Relaxed point defects in Mg2Ru3O8 (C2/m)

Each is one defect in a periodic cell, named by the atoms that it adds and removes. Nearby atoms may have rearranged, and its site needn't be the most stable one. Unless it was free, the lattice is the bulk crystal's, which may come from another functional.

One O vacancy (Mg16O63Ru24), relaxed in r2SCAN:
103
Lattice="3.2565 2.9212 9.9501 9.9378 5.8437 0.1911 -3.4251 11.6864 19.7083" pbc="T T T"
Ru 4.559 4.334 2.528
Ru 9.512 7.219 2.584
O 3.311 2.925 3.256
O 8.264 5.844 3.308
O 5.417 4.25 4.363
O 10.417 7.154 4.403
Mg 1.155 2.912 5.299
Mg 6.117 5.843 5.426
O 2.744 4.274 5.707
O 7.713 7.191 5.777
O 4.782 5.839 6.896
O 9.752 8.764 6.96
Ru 3.699 4.328 7.477
Ru 8.676 7.256 7.53
O 2.616 5.842 8.091
O 2.466 2.923 8.175
O 7.589 8.76 8.169
O 7.439 5.839 8.259
O 4.547 4.241 9.333
O 4.56 7.438 9.288
O 9.526 7.165 9.371
O 9.524 10.365 9.376
Mg 1.209 5.851 9.465
Mg 6.185 8.764 9.563
Ru 3.247 8.764 10.048
Ru 8.214 11.695 10.137
Mg 5.255 5.844 10.342
Mg 10.203 8.765 10.417
O 1.858 4.262 10.623
O 1.878 7.409 10.625
O 6.851 7.191 10.718
O 6.85 10.338 10.715
O 3.919 5.82 11.793
O 4.213 8.763 11.813
O 8.887 8.764 11.898
O 9.174 11.693 11.912
Ru 2.855 7.334 12.376
Ru 2.854 10.193 12.373
Ru 7.814 10.272 12.476
Ru 7.797 13.102 12.465
O 1.772 5.855 13.045
O 1.62 8.763 13.092
O 6.729 8.764 13.107
O 6.562 11.682 13.194
O 3.71 7.434 14.212
O 3.707 10.091 14.209
O 8.67 10.358 14.311
O 8.65 13.028 14.306
Mg 5.33 8.761 14.502
Mg 10.288 11.691 14.59
Ru 2.395 8.763 14.964
Ru 7.356 11.686 15.067
Mg -0.572 8.765 15.185
Mg 4.407 11.697 15.236
O 1.02 7.416 15.544
O 1.024 10.112 15.543
O 5.992 10.334 15.646
O 5.989 13.037 15.652
O 3.362 8.761 16.733
O 3.075 11.687 16.712
O 8.32 11.688 16.836
O 8.035 14.613 16.849
Ru 1.995 7.349 17.295
Ru 2.001 10.179 17.294
Ru 6.96 10.269 17.404
Ru 6.959 13.103 17.409
O 0.913 11.691 17.914
O 0.757 8.767 18.021
O 5.87 14.609 18.043
O 5.717 11.684 18.126
O 2.846 10.1 19.136
O 2.847 13.275 19.131
O 7.815 13.013 19.239
Mg -0.502 11.689 19.281
O 7.803 16.212 19.284
Mg 4.465 14.602 19.42
Ru 1.533 14.602 19.893
Ru 6.492 17.532 20.096
Mg 3.548 11.687 20.204
Mg 8.512 14.608 20.293
O 0.162 10.123 20.462
O 0.162 13.253 20.464
O 5.133 13.041 20.574
O 5.113 16.192 20.573
O 2.193 11.687 21.657
O 2.492 14.601 21.669
O 7.174 14.632 21.743
Ru 1.118 13.193 22.228
Ru 6.086 16.155 22.292
O -0.024 11.687 22.812
O 5.029 14.596 22.992
O 1.974 13.267 24.068
O 6.99 16.224 24.109
Mg 3.61 14.603 24.348
Mg 8.602 17.533 24.478
Ru 0.68 14.608 24.836
Ru 5.664 17.532 24.884
O -0.684 13.259 25.421
O 4.293 16.184 25.485
O 1.64 14.606 26.618
O 6.617 17.532 26.659
Ru 0.275 13.201 27.19
Ru 5.259 16.115 27.237
